Relaxed structures from a DFT study of these cases:
- HfCl4 adsorbed on a full inhibitor layer of butylphosphonic acid (bound by BuPO3H2 + OH* → PC4H10O3* + H2O; 5.6 per nm²) on Cu2O(100) with 5.6 bridging OH per nm² (a model of copper's native oxide)
- the reaction [C4H9O3P]H* + HfCl4 → [C4H9O3P]HfCl3* + HCl at a full inhibitor layer of butylphosphonic acid (bound by BuPO3H2 + OH* → PC4H10O3* + H2O; 5.6 per nm²) on Cu2O(100) with 5.6 bridging OH per nm² (a model of copper's native oxide)
- the reaction HfCl4 → HfCl3* + Cl* at a full inhibitor layer of butylphosphonic acid (bound by BuPO3H2 + OH* → PC4H10O3* + H2O; 5.6 per nm²) on Cu2O(100) with 5.6 bridging OH per nm² (a model of copper's native oxide)
- HfCl4 adsorbed on a full inhibitor layer of butylphosphonic acid (bound by BuPO3H2 + OH* → PC4H10O3* + H2O; 5.6 per nm²), less one molecule per cell, on Cu2O(100) with 5.6 bridging OH per nm² (a model of copper's native oxide)
- the reaction O-H* + HfCl4 → O-HfCl3* + HCl at a full inhibitor layer of butylphosphonic acid (bound by BuPO3H2 + OH* → PC4H10O3* + H2O; 5.6 per nm²), less one molecule per cell, on Cu2O(100) with 5.6 bridging OH per nm² (a model of copper's native oxide)
- the reaction [C4H9O3P]H* + HfCl4 → [C4H9O3P]HfCl3* + HCl at a full inhibitor layer of butylphosphonic acid (bound by BuPO3H2 + OH* → PC4H10O3* + H2O; 5.6 per nm²), less one molecule per cell, on Cu2O(100) with 5.6 bridging OH per nm² (a model of copper's native oxide)

They can include metastable forms and reference structures, such as a clean host or a free molecule. Learned potentials proposed many of the starting structures, and made any amorphous part.

A slab (C28Cl4Cu64H79HfO54P7), relaxed in r2SCAN+rVV10 with the first 56 atoms held:
237
Lattice="11.9648 0 0 0 11.9648 0 0 0 32.5" pbc="T T F"
H 2.984 0.804 6.008
H 8.967 0.816 6.012
H 5.975 3.802 6.002
H 11.955 3.81 6.005
H 2.991 6.791 6.003
H 8.97 6.787 6
H 5.982 9.79 6.003
H 11.963 9.783 6.015
O 5.976 2.989 6.521
O 11.957 2.994 6.521
O 2.989 5.976 6.522
O 8.971 5.975 6.521
O 5.98 8.975 6.521
O 11.962 8.967 6.53
O 2.984 11.954 6.526
O 8.966 11.963 6.525
Cu 1.565 0.014 7.71
Cu 4.402 0.014 7.711
Cu 7.549 0.019 7.711
Cu 10.384 0.017 7.71
Cu 1.411 3.013 7.706
Cu 4.558 3.011 7.706
Cu 7.394 3.013 7.707
Cu 10.54 3.014 7.707
Cu 1.57 6.001 7.707
Cu 4.406 5.999 7.708
Cu 7.552 5.999 7.706
Cu 10.388 6.001 7.708
Cu 1.416 8.988 7.714
Cu 4.563 8.997 7.707
Cu 7.397 8.995 7.708
Cu 10.542 8.988 7.713
O 5.975 0.001 8.656
O 2.984 2.989 8.651
O 8.967 2.991 8.653
O 5.98 5.982 8.652
O 11.962 5.983 8.652
O 2.992 8.972 8.655
O 8.968 8.971 8.656
O 11.957 11.963 8.655
Cu 2.983 1.487 9.713
Cu 5.978 1.505 9.71
Cu 8.969 1.488 9.714
Cu 11.959 1.503 9.708
Cu 2.985 4.491 9.708
Cu 5.98 4.481 9.716
Cu 8.97 4.493 9.71
Cu 11.96 4.482 9.714
Cu 2.989 7.469 9.715
Cu 5.978 7.486 9.708
Cu 8.969 7.469 9.718
Cu 11.961 7.485 9.71
Cu 2.986 10.476 9.71
Cu 5.977 10.463 9.717
Cu 8.969 10.476 9.71
Cu 11.958 10.46 9.715
O 0.003 2.99 10.775
O 6.03 2.989 10.787
O 2.99 5.978 10.78
O 8.95 5.974 10.779
O 0.037 8.973 10.807
O 5.944 8.972 10.799
O 2.972 11.962 10.792
O 8.923 11.959 10.794
Cu 10.48 2.92 11.85
Cu 1.523 3.017 11.809
Cu 1.499 6.063 11.842
Cu 7.502 2.923 11.888
Cu 4.558 3.002 11.876
Cu 4.458 5.947 11.871
Cu 7.501 5.957 11.896
Cu 10.417 6.036 11.874
Cu 7.442 8.918 11.872
Cu 10.498 8.942 11.879
Cu 4.466 8.961 11.901
Cu 1.477 11.898 11.864
Cu 4.427 11.939 11.91
Cu 7.476 11.91 11.935
Cu 10.392 11.876 11.904
Cu 1.492 8.984 11.959
O 11.949 6.19 12.848
O 9.005 2.828 12.927
O 3.029 3.047 12.867
O 5.972 5.939 12.894
O 8.966 8.85 12.89
O 11.933 11.806 12.896
O 3.011 8.951 13.023
O 5.936 11.91 12.956
Cu 2.805 1.428 13.713
Cu 8.99 4.535 13.694
Cu 0.088 4.55 13.711
Cu 2.756 4.679 13.718
Cu 0.005 1.456 13.793
Cu 6.018 1.591 13.783
Cu 5.8 7.557 13.758
Cu 8.938 10.474 13.806
Cu 9.057 1.238 13.925
Cu 6.183 4.395 13.888
Cu 8.971 7.283 13.928
Cu 0.076 7.716 13.908
Cu 5.859 10.33 13.882
Cu 2.99 7.365 13.988
Cu 2.9 10.545 13.977
Cu 0.1 10.378 14.078
O 0.218 3.018 14.748
O 2.719 0.119 15.072
O 6.203 2.95 15.097
O 5.765 8.9 15.1
O 9.074 5.793 15.154
O 2.859 5.906 15.196
O 9.011 11.77 15.211
O 0.209 8.97 15.344
H 11.599 3.119 15.514
O 11.569 5.946 15.657
O 8.233 8.699 15.684
O 8.609 2.583 15.834
O 5.299 5.563 15.808
O 11.488 11.781 15.823
O 2.631 9.161 16.149
P 10.204 5.634 16.22
P 6.828 8.698 16.238
P 7.168 2.625 16.272
H 9.484 3.506 16.347
P 3.871 5.438 16.288
P 10.096 11.571 16.331
H 3.952 3.14 16.44
H 6.032 6.609 16.432
H 0.49 6.718 16.423
H 9.214 9.538 16.371
P 3.104 0.562 16.518
O 4.29 1.498 16.547
H 1.575 2.287 16.504
P 1.205 8.811 16.532
O 3.463 3.977 16.672
O 10.211 4.161 16.735
H 5.698 1.184 16.774
O 6.727 1.232 16.824
H 3.124 10.355 16.843
O 9.851 10.131 16.905
O 1.054 7.348 17.022
O 6.504 7.366 16.967
H 0.826 0.851 17.137
H 6.982 10.902 17.077
C 1.728 1.461 17.208
H 7.216 4.798 17.222
H 10.054 7.71 17.306
O 3.429 11.229 17.318
H 10.072 1.661 17.534
H 3.708 7.416 17.541
C 6.56 9.967 17.459
H 5.478 10.115 17.527
C 6.957 3.806 17.599
C 9.812 6.688 17.614
C 9.753 0.644 17.765
H 5.891 3.828 17.845
C 3.598 6.357 17.796
H 8.727 6.659 17.759
H 0.877 10.811 17.784
H 8.668 0.665 17.891
C 0.742 9.749 17.984
H 2.55 6.216 18.057
H 1.102 3.927 18.182
H 11.644 9.584 18.157
C 1.971 2.018 18.611
H 8.842 3.432 18.592
H 2.989 2.409 18.69
H 5.54 6.073 18.718
H 11.63 6.329 18.731
H 11.927 2.771 18.831
C 7.779 3.454 18.842
C 7.132 9.619 18.835
H 8.224 9.551 18.781
C 0.989 3.139 18.936
C 10.55 6.337 18.907
H 11.508 0.218 18.963
C 4.486 5.984 18.98
H 2.638 9.418 18.981
C 10.419 0.171 19.061
H 6.769 8.632 19.142
H 7.514 2.448 19.183
H 10.277 5.326 19.227
C 1.571 9.304 19.193
H 4.308 4.938 19.262
H 10.17 11.086 19.251
H 1.888 1.216 19.356
H 1.401 8.238 19.374
H 7.769 5.46 19.615
H 10.455 8.35 19.646
H 7.08 11.639 19.572
H 4.338 7.935 19.858
C 6.731 10.648 19.883
H 5.636 10.714 19.918
H 10.181 2.072 20.037
C 7.542 4.448 19.97
C 10.232 7.341 20.012
H 6.479 4.45 20.224
C 4.187 6.894 20.169
H 9.153 7.329 20.215
C 9.994 1.017 20.258
C 1.199 3.714 20.329
H 1.393 11.157 20.26
H 8.909 0.927 20.396
H 2.209 4.122 20.434
H 3.126 6.809 20.428
H 0.493 4.519 20.544
C 1.232 10.09 20.451
H 0.164 9.979 20.673
Cl 5.156 1.829 20.809
H 9.432 4.19 21.013
H 1.073 2.947 21.099
H 0.119 7.095 21.109
C 8.359 4.14 21.215
H 6.103 6.739 21.176
H 8.374 10.271 21.248
C 11.006 7.079 21.295
C 7.28 10.297 21.257
H 11.791 0.725 21.434
C 5.041 6.599 21.393
C 10.708 0.634 21.546
H 3.128 9.803 21.462
H 8.153 3.13 21.578
H 6.926 9.314 21.579
H 4.906 5.567 21.729
H 10.759 6.101 21.715
C 2.061 9.656 21.651
H 10.493 11.565 21.829
H 1.909 8.597 21.873
H 8.139 4.842 22.024
H 6.98 11.02 22.019
H 10.789 7.831 22.056
H 4.779 7.254 22.226
H 10.401 1.276 22.374
H 1.8 10.225 22.545
Hf 5.337 1.718 23.103
Cl 7.513 1.363 23.777
Cl 4.041 11.946 23.869
Cl 4.573 3.687 24.014

A slab (C28Cl4Cu64H79HfO54P7), relaxed in r2SCAN+rVV10 with the first 56 atoms held:
237
Lattice="11.9648 0 0 0 11.9648 0 0 0 32.5" pbc="T T F"
H 2.984 0.804 6.008
H 8.967 0.816 6.012
H 5.975 3.802 6.002
H 11.955 3.81 6.005
H 2.991 6.791 6.003
H 8.97 6.787 6
H 5.982 9.79 6.003
H 11.963 9.783 6.015
O 5.976 2.989 6.521
O 11.957 2.994 6.521
O 2.989 5.976 6.522
O 8.971 5.975 6.521
O 5.98 8.975 6.521
O 11.962 8.967 6.53
O 2.984 11.954 6.526
O 8.966 11.963 6.525
Cu 1.565 0.014 7.71
Cu 4.402 0.014 7.711
Cu 7.549 0.019 7.711
Cu 10.384 0.017 7.71
Cu 1.411 3.013 7.706
Cu 4.558 3.011 7.706
Cu 7.394 3.013 7.707
Cu 10.54 3.014 7.707
Cu 1.57 6.001 7.707
Cu 4.406 5.999 7.708
Cu 7.552 5.999 7.706
Cu 10.388 6.001 7.708
Cu 1.416 8.988 7.714
Cu 4.563 8.997 7.707
Cu 7.397 8.995 7.708
Cu 10.542 8.988 7.713
O 5.975 0.001 8.656
O 2.984 2.989 8.651
O 8.967 2.991 8.653
O 5.98 5.982 8.652
O 11.962 5.983 8.652
O 2.992 8.972 8.655
O 8.968 8.971 8.656
O 11.957 11.963 8.655
Cu 2.983 1.487 9.713
Cu 5.978 1.505 9.71
Cu 8.969 1.488 9.714
Cu 11.959 1.503 9.708
Cu 2.985 4.491 9.708
Cu 5.98 4.481 9.716
Cu 8.97 4.493 9.71
Cu 11.96 4.482 9.714
Cu 2.989 7.469 9.715
Cu 5.978 7.486 9.708
Cu 8.969 7.469 9.718
Cu 11.961 7.485 9.71
Cu 2.986 10.476 9.71
Cu 5.977 10.463 9.717
Cu 8.969 10.476 9.71
Cu 11.958 10.46 9.715
O 6.016 2.989 10.787
O 11.96 2.99 10.773
O 3.006 5.978 10.782
O 8.936 5.974 10.782
O 0.034 8.974 10.807
O 5.94 8.972 10.8
O 2.996 11.963 10.793
O 8.922 11.959 10.793
Cu 10.471 2.933 11.845
Cu 1.512 3.024 11.81
Cu 1.507 6.069 11.835
Cu 7.487 2.934 11.886
Cu 4.548 3.016 11.88
Cu 4.465 5.964 11.889
Cu 7.49 5.971 11.906
Cu 10.411 6.039 11.869
Cu 7.432 8.922 11.88
Cu 10.495 8.943 11.88
Cu 4.469 8.975 11.91
Cu 1.502 11.919 11.864
Cu 7.476 11.922 11.937
Cu 10.403 11.891 11.889
Cu 4.446 11.95 11.919
Cu 1.493 9.002 11.955
O 11.951 6.2 12.831
O 8.993 2.85 12.916
O 3.016 3.073 12.865
O 5.972 5.969 12.924
O 8.96 8.85 12.89
O 11.946 11.836 12.876
O 3.009 8.985 13.025
O 5.95 11.93 12.975
Cu 2.863 1.461 13.734
Cu 8.976 4.546 13.698
Cu 0.094 4.567 13.704
Cu 2.773 4.705 13.722
Cu 0.021 1.483 13.781
Cu 5.991 1.624 13.786
Cu 5.791 7.582 13.799
Cu 8.935 10.486 13.772
Cu 9.059 1.259 13.903
Cu 6.165 4.421 13.911
Cu 8.948 7.292 13.934
Cu 0.092 7.728 13.885
Cu 5.851 10.342 13.891
Cu 3.013 7.4 13.989
Cu 0.135 10.396 14.041
Cu 2.94 10.578 13.984
O 0.227 3.039 14.747
O 2.817 0.152 15.088
O 6.18 2.974 15.117
O 5.745 8.931 15.135
O 9.055 5.801 15.154
O 2.889 5.941 15.191
O 9.022 11.78 15.169
O 0.246 8.989 15.309
H 11.6 3.136 15.508
O 11.554 5.965 15.637
O 8.198 8.654 15.73
O 8.601 2.61 15.816
O 11.508 11.793 15.768
O 5.314 5.605 15.893
O 2.655 9.167 16.145
P 10.194 5.648 16.21
P 7.167 2.646 16.275
H 9.481 3.522 16.338
P 3.869 5.444 16.299
P 6.796 8.752 16.288
H 9.213 9.522 16.323
P 10.119 11.561 16.274
H 0.483 6.734 16.395
H 1.589 2.282 16.462
H 3.987 3.14 16.465
P 1.224 8.821 16.509
P 3.128 0.574 16.558
O 3.439 3.964 16.575
H 5.991 6.696 16.566
O 4.309 1.509 16.668
O 10.208 4.176 16.728
H 5.713 1.197 16.814
O 6.745 1.246 16.821
O 9.9 10.105 16.809
H 7.039 10.989 16.83
H 3.13 10.357 16.854
O 1.058 7.357 16.99
H 0.824 0.845 17.071
O 6.403 7.483 17.1
C 1.715 1.464 17.181
H 7.223 4.806 17.269
H 10.044 7.723 17.298
O 3.416 11.228 17.349
C 6.62 10.143 17.384
H 10.086 1.635 17.5
H 5.552 10.35 17.498
C 6.962 3.807 17.624
C 9.807 6.701 17.605
C 9.766 0.615 17.717
H 3.649 7.354 17.66
H 8.681 0.637 17.831
C 3.521 6.282 17.839
H 8.723 6.669 17.759
H 0.876 10.814 17.777
H 5.897 3.827 17.869
H 2.462 6.128 18.038
C 0.759 9.748 17.97
H 1.068 3.963 18.101
H 11.665 9.565 18.154
C 1.874 2.041 18.588
H 11.825 2.817 18.628
H 8.845 3.417 18.614
H 2.888 2.432 18.725
H 11.634 6.362 18.713
H 8.286 9.574 18.665
C 0.877 3.169 18.834
C 7.29 10.018 18.759
H 11.503 0.201 18.948
C 7.779 3.419 18.859
H 5.407 6.002 18.872
C 10.554 6.349 18.891
H 2.674 9.41 18.927
C 10.414 0.12 19.012
C 4.342 5.828 19.043
H 7.45 11.036 19.134
H 7.523 2.398 19.16
H 4.211 4.75 19.2
H 10.298 5.33 19.201
C 1.611 9.305 19.165
H 10.188 11.024 19.16
H 1.742 1.252 19.339
H 1.439 8.241 19.354
H 6.398 8.199 19.498
H 10.398 8.354 19.644
H 7.692 5.399 19.699
C 6.476 9.25 19.792
H 5.453 9.644 19.802
C 7.529 4.364 20.028
C 10.21 7.334 20.003
H 10.157 1.967 20.085
H 3.998 7.657 20.105
Cl 4.982 0.624 20.245
C 9.927 0.905 20.224
C 0.959 3.721 20.249
H 9.134 7.279 20.203
H 1.453 11.166 20.226
H 8.833 0.837 20.277
H 6.476 4.302 20.318
C 3.897 6.584 20.292
H 0.32 4.595 20.379
C 1.31 10.098 20.428
H 1.983 4.02 20.495
H 2.827 6.405 20.453
H 0.254 9.977 20.695
H 0.653 2.971 20.983
H 9.469 4.144 20.981
H 0.102 7.155 21.108
C 8.408 4.061 21.233
H 8.1 8.958 21.203
C 7.087 9.368 21.181
C 10.99 7.094 21.288
H 5.744 6.402 21.414
H 3.25 9.833 21.361
C 10.533 0.414 21.53
H 11.623 0.476 21.505
C 4.677 6.206 21.541
H 7.156 10.416 21.487
H 8.237 3.046 21.598
C 2.192 9.675 21.595
H 10.78 6.105 21.701
H 10.267 11.334 21.717
H 4.563 5.144 21.773
H 2.072 8.612 21.817
H 6.495 8.842 21.933
H 8.204 4.749 22.057
H 10.739 7.833 22.052
H 10.185 1.005 22.38
H 4.334 6.773 22.41
Hf 4.489 0.942 22.473
H 1.955 10.232 22.504
Cl 2.239 1.324 22.764
Cl 5.643 2.785 23.221
Cl 5.121 11.099 23.748

A slab (C28Cu64H79O54P7), relaxed in r2SCAN+rVV10 with the first 56 atoms held:
232
Lattice="11.9648 0 0 0 11.9648 0 0 0 30" pbc="T T F"
H 2.984 0.804 6.008
H 8.967 0.816 6.012
H 5.975 3.802 6.002
H 11.955 3.81 6.005
H 2.991 6.791 6.003
H 8.97 6.787 6
H 5.982 9.79 6.003
H 11.963 9.783 6.015
O 5.976 2.989 6.521
O 11.957 2.994 6.521
O 2.989 5.976 6.522
O 8.971 5.975 6.521
O 5.98 8.975 6.521
O 11.962 8.967 6.53
O 2.984 11.954 6.526
O 8.966 11.963 6.525
Cu 1.565 0.014 7.71
Cu 4.402 0.014 7.711
Cu 7.549 0.019 7.712
Cu 10.384 0.017 7.71
Cu 1.411 3.013 7.706
Cu 4.558 3.011 7.706
Cu 7.394 3.013 7.707
Cu 10.54 3.014 7.707
Cu 1.57 6.001 7.707
Cu 4.406 5.999 7.709
Cu 7.552 5.999 7.706
Cu 10.388 6.001 7.708
Cu 1.416 8.988 7.714
Cu 4.563 8.997 7.707
Cu 7.397 8.995 7.708
Cu 10.542 8.988 7.713
O 5.975 0.001 8.656
O 2.984 2.989 8.651
O 8.967 2.991 8.653
O 5.98 5.982 8.652
O 11.962 5.983 8.652
O 2.992 8.972 8.655
O 8.968 8.971 8.656
O 11.957 11.963 8.655
Cu 2.983 1.487 9.713
Cu 5.978 1.505 9.71
Cu 8.969 1.488 9.714
Cu 11.959 1.503 9.708
Cu 2.985 4.491 9.708
Cu 5.98 4.481 9.716
Cu 8.97 4.493 9.71
Cu 11.96 4.482 9.714
Cu 2.989 7.469 9.715
Cu 5.978 7.486 9.708
Cu 8.969 7.469 9.718
Cu 11.961 7.485 9.71
Cu 2.986 10.476 9.71
Cu 5.977 10.463 9.717
Cu 8.969 10.476 9.71
Cu 11.958 10.46 9.715
O 0 2.99 10.775
O 6.025 2.989 10.787
O 2.995 5.978 10.781
O 8.944 5.974 10.78
O 0.031 8.973 10.807
O 5.946 8.972 10.8
O 2.981 11.962 10.792
O 8.926 11.959 10.794
Cu 1.517 3.013 11.813
Cu 1.502 6.05 11.842
Cu 7.495 2.928 11.888
Cu 10.478 2.924 11.851
Cu 4.556 3 11.879
Cu 4.459 5.953 11.88
Cu 7.497 5.96 11.901
Cu 10.412 6.026 11.874
Cu 7.438 8.915 11.881
Cu 10.497 8.933 11.885
Cu 4.469 8.955 11.903
Cu 1.486 11.892 11.862
Cu 4.437 11.932 11.91
Cu 7.481 11.903 11.936
Cu 10.399 11.876 11.899
Cu 1.486 8.98 11.957
O 11.949 6.167 12.845
O 9 2.836 12.922
O 3.024 3.039 12.867
O 5.971 5.951 12.906
O 8.964 8.837 12.896
O 11.94 11.797 12.89
O 3.008 8.937 13.017
O 5.944 11.897 12.959
Cu 2.82 1.418 13.712
Cu 0.077 4.534 13.721
Cu 8.977 4.536 13.704
Cu 2.762 4.673 13.718
Cu 0.002 1.446 13.793
Cu 6.002 1.591 13.767
Cu 5.795 7.568 13.775
Cu 8.953 10.467 13.799
Cu 9.072 1.239 13.906
Cu 6.174 4.396 13.886
Cu 8.953 7.273 13.935
Cu 0.078 7.694 13.899
Cu 5.845 10.319 13.89
Cu 2.992 7.353 13.988
Cu 2.909 10.532 13.967
Cu 0.101 10.358 14.065
O 0.2 3.004 14.758
O 2.737 0.104 15.061
O 6.188 2.945 15.09
O 5.747 8.905 15.127
O 9.045 5.791 15.167
O 2.874 5.895 15.197
O 9.035 11.773 15.189
O 0.206 8.946 15.332
H 11.577 3.098 15.521
O 11.541 5.928 15.661
O 8.217 8.707 15.699
O 8.6 2.59 15.817
O 5.317 5.565 15.82
O 11.515 11.754 15.798
O 2.627 9.134 16.14
P 10.176 5.634 16.234
P 7.16 2.606 16.256
P 3.887 5.431 16.289
P 6.815 8.71 16.262
P 10.12 11.567 16.308
H 3.977 3.135 16.428
H 9.457 3.51 16.36
H 0.473 6.691 16.417
H 9.205 9.546 16.369
P 3.112 0.542 16.512
H 1.596 2.273 16.47
H 6.04 6.619 16.461
P 1.201 8.782 16.521
O 4.304 1.468 16.556
H 5.711 1.143 16.747
O 3.484 3.965 16.666
O 6.741 1.195 16.779
O 10.167 4.17 16.772
H 3.115 10.331 16.833
O 9.856 10.136 16.893
O 1.051 7.318 17.009
O 6.491 7.382 17.001
H 0.834 0.847 17.107
H 6.986 10.912 17.079
C 1.737 1.453 17.184
H 7.214 4.751 17.266
H 10.05 7.72 17.308
O 3.415 11.205 17.312
H 10.133 1.671 17.483
H 3.716 7.402 17.545
C 6.567 9.985 17.481
C 6.929 3.754 17.612
C 9.793 6.704 17.619
H 5.488 10.141 17.573
C 9.801 0.661 17.73
H 5.859 3.788 17.829
C 3.602 6.343 17.798
H 8.708 6.688 17.758
H 0.878 10.78 17.771
H 8.719 0.698 17.867
C 0.74 9.718 17.974
H 1.158 3.953 18.108
H 2.552 6.206 18.053
H 11.641 9.558 18.149
C 1.959 2.025 18.585
H 8.78 3.304 18.636
H 2.986 2.392 18.688
H 11.93 2.831 18.712
H 5.539 6.04 18.727
H 11.6 6.328 18.749
H 8.26 9.509 18.74
C 7.18 9.651 18.842
H 11.565 0.208 18.905
C 0.995 3.174 18.862
C 7.713 3.359 18.866
C 10.519 6.346 18.917
C 10.477 0.191 19.022
C 4.483 5.968 18.987
H 2.638 9.361 18.956
H 7.408 2.358 19.188
H 10.233 5.337 19.235
H 6.769 8.702 19.206
C 1.57 9.274 19.182
H 10.205 11.116 19.229
H 1.831 1.239 19.338
H 4.288 4.928 19.276
H 1.38 8.214 19.381
H 7.292 11.698 19.479
H 7.741 5.357 19.655
H 10.437 8.359 19.661
H 4.358 7.927 19.843
C 6.91 10.747 19.866
H 10.312 2.109 19.979
C 7.491 4.347 20.004
C 10.198 7.35 20.021
H 5.827 10.879 19.976
C 10.094 1.062 20.213
C 4.196 6.893 20.167
H 9.117 7.349 20.21
H 1.435 11.149 20.21
C 1.155 3.754 20.259
H 6.428 4.37 20.254
H 9.011 1.007 20.365
H 2.167 4.146 20.406
H 0.454 4.572 20.438
H 3.133 6.824 20.427
C 1.263 10.09 20.429
H 0.198 9.998 20.67
H 0.983 2.995 21.027
H 9.372 4.024 21.044
H 0.068 7.09 21.143
H 8.623 10.3 21.112
H 6.111 6.721 21.173
C 7.543 10.434 21.214
C 8.299 4.022 21.252
C 10.953 7.074 21.313
H 11.895 0.749 21.38
C 5.046 6.608 21.396
H 3.172 9.788 21.41
C 10.812 0.673 21.497
H 8.043 3.032 21.64
H 7.136 9.509 21.631
C 2.106 9.674 21.626
H 10.697 6.092 21.717
H 4.892 5.588 21.759
H 10.585 11.607 21.783
H 1.933 8.626 21.884
H 7.373 11.232 21.94
H 8.111 4.75 22.044
H 10.726 7.819 22.078
H 4.8 7.291 22.211
H 10.519 1.321 22.326
H 1.876 10.276 22.506
